Relaxed structures from a DFT study of HCN adsorbed on Si-terminated ZrSi2(021) (axes c < a < b)

They can include metastable forms and reference structures, such as a clean host or a free molecule. Learned potentials proposed many of the starting structures, and made any amorphous part.

A slab (CHNSi36Zr18), relaxed in rev-vdW-DF2 with the first 30 atoms held:
57
Lattice="9.9472 0 0 -3.7619 9.2084 0 0 0 25" pbc="T T F"
Si 2.498 0.55 6
Si 4.559 3.619 6
Si 6.621 6.689 6
Si 7.399 1.712 6.352
Si -0.487 4.781 6.352
Si 1.575 7.851 6.352
Zr 9.669 0.187 7.045
Zr 1.783 3.256 7.045
Zr 3.845 6.326 7.045
Zr 4.782 1.242 7.301
Zr 6.844 4.311 7.301
Zr -1.041 7.381 7.301
Si -0.833 2.787 7.994
Si 1.229 5.856 7.994
Si 3.291 8.926 7.994
Si 2.007 0.879 8.345
Si 4.068 3.949 8.345
Si 6.13 7.018 8.345
Si 5.917 2.707 9.291
Si -1.969 5.777 9.291
Si 0.093 8.846 9.291
Si 8.756 0.8 9.642
Si 0.871 3.869 9.642
Si 2.932 6.939 9.642
Zr 3.141 2.345 10.335
Zr 5.202 5.414 10.335
Zr -2.683 8.484 10.335
Zr 6.14 0.33 10.591
Zr 8.202 3.4 10.591
Zr 0.316 6.469 10.591
Si 0.524 1.89 11.287
Si 2.582 4.965 11.255
Si 4.629 8.021 11.273
Si -0.392 9.175 11.641
Si 5.382 3.071 11.657
Si -2.503 6.13 11.655
Si 7.188 1.833 12.589
Si -0.681 4.924 12.584
Si 1.392 7.962 12.666
Si 2.25 2.935 12.982
Si 4.324 6.004 12.99
Si -3.618 9.059 12.971
Zr 4.524 1.393 13.639
Zr 6.615 4.471 13.642
Zr -1.259 7.582 13.686
Zr 1.673 5.502 13.817
Zr -0.485 2.524 13.856
Zr 3.74 8.623 13.857
Si 3.89 4.092 14.503
Si 5.948 7.151 14.532
Si 1.593 1.146 14.614
Si 6.967 1.947 14.931
Si -0.863 5.064 14.922
N 3.077 0.37 15.046
Si 1.4 7.906 15.135
C -0.264 8.466 15.735
H -0.838 8.094 16.598

A slab (CHNSi36Zr18), relaxed in rev-vdW-DF2 with the first 30 atoms held:
57
Lattice="9.9472 0 0 -3.7619 9.2084 0 0 0 25" pbc="T T F"
Si 2.498 0.55 6
Si 4.559 3.619 6
Si 6.621 6.689 6
Si 7.399 1.712 6.352
Si -0.487 4.781 6.352
Si 1.575 7.851 6.352
Zr 9.669 0.187 7.045
Zr 1.783 3.256 7.045
Zr 3.845 6.326 7.045
Zr 4.782 1.242 7.301
Zr 6.844 4.311 7.301
Zr -1.041 7.381 7.301
Si -0.833 2.787 7.994
Si 1.229 5.856 7.994
Si 3.291 8.926 7.994
Si 2.007 0.879 8.345
Si 4.068 3.949 8.345
Si 6.13 7.018 8.345
Si 5.917 2.707 9.291
Si -1.969 5.777 9.291
Si 0.093 8.846 9.291
Si 8.756 0.8 9.642
Si 0.871 3.869 9.642
Si 2.932 6.939 9.642
Zr 3.141 2.345 10.335
Zr 5.202 5.414 10.335
Zr -2.683 8.484 10.335
Zr 6.14 0.33 10.591
Zr 8.202 3.4 10.591
Zr 0.316 6.469 10.591
Si 0.515 1.881 11.301
Si 2.575 4.954 11.265
Si 4.637 8.02 11.267
Si 5.371 3.076 11.656
Si -2.491 6.135 11.657
Si -0.406 9.179 11.668
Si 7.171 1.837 12.584
Si -0.681 4.931 12.596
Si 1.463 7.93 12.576
Si -3.603 9.078 12.948
Si 2.279 2.925 13.009
Si 4.31 5.994 12.992
Zr 6.597 4.469 13.648
Zr 4.542 1.338 13.666
Zr -1.251 7.613 13.699
Zr 1.658 5.497 13.836
Zr 3.755 8.643 13.846
Zr -0.505 2.543 13.85
Si 1.582 1.101 14.537
Si 3.902 4.069 14.53
Si 5.938 7.131 14.495
Si 6.985 1.944 14.93
Si -0.87 5.085 14.95
Si 1.402 7.945 15.061
N 0.03 8.996 15.199
C -1.25 9.147 15.652
H -1.559 8.748 16.629

A slab (CHNSi36Zr18), relaxed in rev-vdW-DF2 with the first 30 atoms held:
57
Lattice="9.9472 0 0 -3.7619 9.2084 0 0 0 25" pbc="T T F"
Si 2.498 0.55 6
Si 4.559 3.619 6
Si 6.621 6.689 6
Si 7.399 1.712 6.352
Si -0.487 4.781 6.352
Si 1.575 7.851 6.352
Zr 9.669 0.187 7.045
Zr 1.783 3.256 7.045
Zr 3.845 6.326 7.045
Zr 4.782 1.242 7.301
Zr 6.844 4.311 7.301
Zr -1.041 7.381 7.301
Si -0.833 2.787 7.994
Si 1.229 5.856 7.994
Si 3.291 8.926 7.994
Si 2.007 0.879 8.345
Si 4.068 3.949 8.345
Si 6.13 7.018 8.345
Si 5.917 2.707 9.291
Si -1.969 5.777 9.291
Si 0.093 8.846 9.291
Si 8.756 0.8 9.642
Si 0.871 3.869 9.642
Si 2.932 6.939 9.642
Zr 3.141 2.345 10.335
Zr 5.202 5.414 10.335
Zr -2.683 8.484 10.335
Zr 6.14 0.33 10.591
Zr 8.202 3.4 10.591
Zr 0.316 6.469 10.591
Si 2.587 4.951 11.222
Si 0.501 1.865 11.271
Si 4.628 8.004 11.295
Si 3.309 0.008 11.668
Si 5.425 3.049 11.675
Si 7.44 6.127 11.699
Si 7.258 1.838 12.618
Si -0.72 4.905 12.623
Si 1.384 8.019 12.573
Si 2.255 2.9 12.856
Si -3.576 9.064 13.002
Si 4.3 6.017 13.055
Zr 4.565 1.38 13.647
Zr 6.605 4.465 13.721
Zr 1.613 5.568 13.709
Zr -1.269 7.556 13.657
Zr -0.28 2.55 13.894
Zr 3.722 8.643 13.874
Si 1.84 0.958 14.48
Si 3.6 3.887 14.643
Si 5.919 7.158 14.559
Si 1.199 8.069 14.91
Si 7.088 1.981 14.958
Si -0.815 5.108 15.14
N 0.735 4.126 15.26
C 2.048 4.358 15.677
H 2.187 4.947 16.595

A slab (CHNSi36Zr18), relaxed in rev-vdW-DF2 with the first 30 atoms held:
57
Lattice="9.9472 0 0 -3.7619 9.2084 0 0 0 25" pbc="T T F"
Si 2.498 0.55 6
Si 4.559 3.619 6
Si 6.621 6.689 6
Si 7.399 1.712 6.352
Si -0.487 4.781 6.352
Si 1.575 7.851 6.352
Zr 9.669 0.187 7.045
Zr 1.783 3.256 7.045
Zr 3.845 6.326 7.045
Zr 4.782 1.242 7.301
Zr 6.844 4.311 7.301
Zr -1.041 7.381 7.301
Si -0.833 2.787 7.994
Si 1.229 5.856 7.994
Si 3.291 8.926 7.994
Si 2.007 0.879 8.345
Si 4.068 3.949 8.345
Si 6.13 7.018 8.345
Si 5.917 2.707 9.291
Si -1.969 5.777 9.291
Si 0.093 8.846 9.291
Si 8.756 0.8 9.642
Si 0.871 3.869 9.642
Si 2.932 6.939 9.642
Zr 3.141 2.345 10.335
Zr 5.202 5.414 10.335
Zr -2.683 8.484 10.335
Zr 6.14 0.33 10.591
Zr 8.202 3.4 10.591
Zr 0.316 6.469 10.591
Si 0.509 1.889 11.297
Si 2.585 4.949 11.305
Si 4.642 8.012 11.309
Si -0.412 9.187 11.648
Si 5.399 3.06 11.664
Si -2.488 6.119 11.666
Si 7.208 1.839 12.597
Si -0.662 4.908 12.605
Si 1.422 7.952 12.578
Si 2.16 2.901 12.93
Si 4.302 6.029 12.96
Si -3.551 9.145 12.993
Zr 4.517 1.399 13.63
Zr -1.263 7.565 13.622
Zr 6.598 4.474 13.691
Zr -0.439 2.516 13.882
Zr 1.666 5.561 13.869
Zr 3.71 8.653 13.85
Si 5.938 7.112 14.488
Si 1.807 1.054 14.56
Si 3.937 4.071 14.62
Si 6.975 1.942 14.941
Si 1.203 8.095 14.904
Si -0.868 5.075 14.95
N 5.217 4.617 15.713
C 5.939 5.7 15.808
H 6.607 5.824 16.678
